Relaxed structures: Cc Cu2SnS3(010) on I-42d CuAlS2(110)

1 cell of Cu2SnS3(010) on 1 of CuAlS2(110), with [100] along [1-11]; the film is strained by −2.2% and −3.5% in the plane and +2.9% along its normal. The learned potential PET-MAD placed the film on the substrate, for up to three pairs of terminations. DFT then relaxed up to 6 Å on each side of the interface, with the rest of the substrate held and the rest of the film rigid, and the same atoms of each slab alone.

The interface (10 Al, 26 Cu, 44 S and 8 Sn atoms), relaxed in r2SCAN+rVV10:
88
Lattice="6.4192 0 0 -2.0808 6.0726 0 0 0 53.76" pbc="T T F"
S -0.998 5.329 6.536
S 3.221 2.352 6.909
Cu 2.865 0.174 7.446
Al 5.089 3.421 7.457
Cu -1.885 5.835 8.556
S 0.036 2.184 8.717
Al 2.129 3.019 8.738
S 2.254 5.283 8.809
Al 3.233 0.011 10.604
S 3.211 2.269 10.603
Cu 5.379 3.022 10.563
S -0.983 5.323 10.633
Al 0 0 12.476
S 0.008 2.257 12.501
Cu 2.169 3.036 12.476
S 2.205 5.333 12.451
Cu 3.21 0 14.342
Al -1.04 3.036 14.342
S -1.033 5.293 14.317
S 3.246 2.297 14.366
Cu 0 0 16.208
S 0.036 2.297 16.183
Al 2.169 3.036 16.208
S 2.177 5.293 16.232
S 3.217 2.257 18.049
Al 3.21 0 18.073
Cu -1.04 3.036 18.073
S -1.004 5.333 18.098
Al 6.415 0.002 19.936
Cu 2.166 3.023 19.941
S 2.205 5.321 19.909
S 0.002 2.26 19.963
S 3.238 2.287 21.834
Al 5.372 3.037 21.812
S -1.036 5.296 21.773
Cu 1.12 6.065 21.783
S 2.203 5.292 23.628
Cu 0.014 0.002 23.664
S 0.013 2.299 23.661
Al 2.147 3.031 23.67
S 3.177 2.4 25.583
Cu 5.364 3.068 25.552
S -1.232 5.318 25.613
Sn 1.042 6.013 25.711
S 0.014 2.277 27.383
Cu 6.378 0.027 27.543
Cu 2.121 3.075 27.521
S 2.185 5.321 27.684
Sn 5.282 2.954 29.367
S -1.032 5.425 29.424
Cu 3.217 0.052 29.518
S 2.993 2.303 29.464
Cu 2.173 3.084 31.417
S -0.009 2.397 31.529
S 1.962 5.34 31.466
Sn 4.251 5.991 31.576
S 3.209 2.269 33.261
Cu 3.143 0.018 33.406
Cu 5.315 3.051 33.425
S -1.041 5.303 33.57
Sn 2.086 2.954 35.26
S 2.155 5.432 35.304
Cu -0.002 0.041 35.409
S -0.203 2.301 35.367
Cu -1.037 3.084 37.318
S 3.201 2.397 37.43
S -1.248 5.34 37.367
Sn 1.042 5.991 37.477
S 0 2.269 39.162
Cu 6.352 0.018 39.307
Cu 2.105 3.051 39.327
S 2.169 5.303 39.471
Sn 5.296 2.954 41.161
S -1.054 5.432 41.205
Cu 3.208 0.041 41.31
S 3.006 2.301 41.268
Cu 2.186 3.075 43.24
S 1.951 5.326 43.246
S -0.005 2.398 43.309
Sn 4.234 5.991 43.37
S 3.201 2.273 45.056
Cu 3.228 0.023 45.271
Cu 5.315 3.009 45.293
S -0.995 5.287 45.317
Cu 6.002 0.257 46.588
S -0.2 2.344 47.213
Sn 2.148 3.039 47.199
S 2.011 5.486 47.237

The strained slab of Cc Cu2SnS3(010) alone (16 Cu, 24 S and 8 Sn atoms), relaxed in r2SCAN+rVV10:
48
Lattice="6.4192 0 0 -2.0808 6.0726 0 0 0 35.84" pbc="T T F"
S 3.046 2.511 7.017
S -1.274 5.395 7.028
Sn 3.103 0.091 7.177
Cu 4.969 3.312 7.723
S 0.06 2.261 8.964
Cu 2.201 3.096 9.018
Cu 4.276 6.053 8.99
S 2.144 5.344 9.217
Sn 5.288 2.953 10.92
S 2.994 2.305 11.023
S -1.049 5.429 10.966
Cu 3.208 0.054 11.07
Cu 2.174 3.084 12.973
S 1.963 5.34 13.023
S -0.007 2.397 13.086
Sn 4.252 5.991 13.132
S 3.211 2.269 14.818
Cu 3.144 0.018 14.962
Cu 5.316 3.051 14.982
S -1.04 5.303 15.127
Sn 2.088 2.954 16.817
S -0.202 2.301 16.923
S 2.157 5.432 16.86
Cu 0 0.041 16.966
Cu -1.035 3.084 18.874
S -1.247 5.34 18.924
S 3.202 2.397 18.987
Sn 1.043 5.991 19.033
S 0.001 2.269 20.719
Cu 6.354 0.018 20.863
Cu 2.106 3.051 20.883
S 2.17 5.303 21.028
Sn 5.297 2.954 22.718
S 3.007 2.301 22.824
S -1.053 5.432 22.761
Cu 3.209 0.041 22.867
Cu 2.187 3.075 24.796
S 1.952 5.326 24.802
S -0.004 2.398 24.866
Sn 4.235 5.991 24.927
S 3.203 2.272 26.613
Cu 3.229 0.023 26.828
Cu 5.317 3.008 26.849
S -0.994 5.287 26.874
Cu 6.004 0.257 28.144
S -0.198 2.343 28.77
Sn 2.15 3.039 28.756
S 2.012 5.486 28.793

The interface (10 Al, 26 Cu, 44 S and 8 Sn atoms), relaxed in r2SCAN+rVV10:
88
Lattice="6.4192 0 0 -2.0808 6.0726 0 0 0 57.6" pbc="T T F"
S -0.998 5.329 7.212
S 3.221 2.352 7.585
Cu 2.865 0.174 8.123
Al 5.089 3.421 8.134
Cu -1.885 5.835 9.233
S 0.036 2.184 9.393
Al 2.129 3.019 9.415
S 2.254 5.283 9.485
Cu 5.379 3.022 11.24
Al 3.233 0.011 11.281
S 3.211 2.269 11.28
S -0.983 5.323 11.309
S 2.205 5.333 13.128
Al 0 0 13.153
S 0.008 2.257 13.177
Cu 2.169 3.036 13.153
Cu 3.21 0 15.018
S 3.246 2.297 15.043
Al -1.04 3.036 15.018
S -1.033 5.293 14.994
Cu 0 0 16.884
S 0.036 2.297 16.86
Al 2.169 3.036 16.884
S 2.177 5.293 16.909
Al 3.21 0 18.75
S 3.217 2.257 18.725
Cu -1.04 3.036 18.75
S -1.004 5.333 18.774
Al 0.004 0.003 20.611
Cu 2.152 3.012 20.619
S 2.218 5.312 20.574
S -0.018 2.263 20.66
S -0.979 5.292 22.428
S 3.217 2.283 22.524
Al 5.357 3.024 22.531
Cu 1.202 6.065 22.474
Cu 6.124 0.183 23.863
Al 2.059 3.059 24.302
S -0.063 2.337 24.428
S 2.139 5.27 24.383
Cu 3.551 0.141 26.221
S 3.181 2.293 26.178
Sn 1.92 2.983 28.105
S -0.402 2.147 28.172
S 1.72 5.374 28.228
Cu 5.785 0.026 28.814
Cu 0.879 5.979 30.232
S 2.848 2.172 30.297
Sn 5.186 2.981 30.348
S -1.307 5.371 30.312
S 1.931 5.183 32.062
Cu 1.869 2.94 32.219
Cu 4.034 5.978 32.199
S -0.241 2.149 32.364
S -1.408 5.157 34.097
Sn 0.914 6.025 34.054
S 2.871 2.33 34.16
Cu 5.074 2.872 34.202
Cu 1.86 2.865 36.111
S -0.343 2.333 36.161
S 1.803 5.151 36.224
Sn 4.122 6.029 36.27
S 2.967 2.149 37.956
Cu 5.075 2.941 38.1
Cu 0.829 5.976 38.12
S -1.281 5.186 38.265
S -0.367 2.12 39.998
Sn 1.955 2.989 39.955
S 1.83 5.367 40.061
Cu 4.034 5.909 40.103
Cu 0.82 5.901 42.012
S 2.843 2.115 42.124
S -1.383 5.37 42.062
Sn 5.162 2.993 42.171
S 1.927 5.185 43.857
Cu 1.869 2.94 44.021
Cu 4.034 5.978 44.001
S -0.241 2.149 44.166
S 2.99 2.328 45.87
Sn 0.88 6.014 45.855
Cu 5.165 2.956 45.997
S -1.453 5.212 45.965
Cu 1.654 3.134 47.377
S -0.288 2.247 47.921
S 1.664 5.238 48.053
Sn 4.026 5.919 48.258
Cu -1.102 3.531 49.392
S -1.721 5.257 50.407

The strained slab of Cc Cu2SnS3(010) alone (16 Cu, 24 S and 8 Sn atoms), relaxed in r2SCAN+rVV10:
48
Lattice="6.4192 0 0 -2.0808 6.0726 0 0 0 38.4" pbc="T T F"
S 2.538 2.186 6.886
Cu 3.155 0.48 7.938
Sn 1.894 2.836 9.051
S -0.487 2.182 9.265
S 1.903 5.246 9.384
Cu 5.907 0.071 9.951
S 2.81 2.17 11.341
Cu 0.964 5.985 11.312
S -1.225 5.372 11.443
Sn 5.144 2.983 11.457
S 1.958 5.17 13.163
Cu 1.874 2.933 13.303
Cu 4.04 5.971 13.283
S -0.236 2.143 13.448
Sn 0.919 6.018 15.138
S 2.876 2.324 15.244
S -1.402 5.15 15.182
Cu 5.079 2.865 15.287
S -0.337 2.327 17.245
Cu 1.865 2.858 17.196
S 1.808 5.144 17.308
Sn 4.127 6.022 17.355
S 2.972 2.142 19.04
Cu 5.08 2.934 19.184
Cu 0.834 5.969 19.204
S -1.276 5.179 19.349
Sn 1.96 2.982 21.039
S -0.362 2.114 21.083
S 1.836 5.36 21.145
Cu 4.039 5.902 21.188
S -1.378 5.363 23.146
Cu 0.825 5.894 23.097
S 2.848 2.108 23.209
Sn 5.167 2.986 23.256
S 1.932 5.178 24.941
Cu 1.874 2.933 25.105
Cu 4.04 5.971 25.085
S -0.236 2.143 25.25
Sn 0.885 6.007 26.94
S 2.995 2.321 26.954
S -1.448 5.205 27.049
Cu 5.17 2.949 27.081
Cu 1.66 3.127 28.461
S -0.283 2.24 29.005
S 1.669 5.231 29.137
Sn 4.031 5.912 29.342
Cu -1.097 3.524 30.476
S -1.715 5.25 31.491
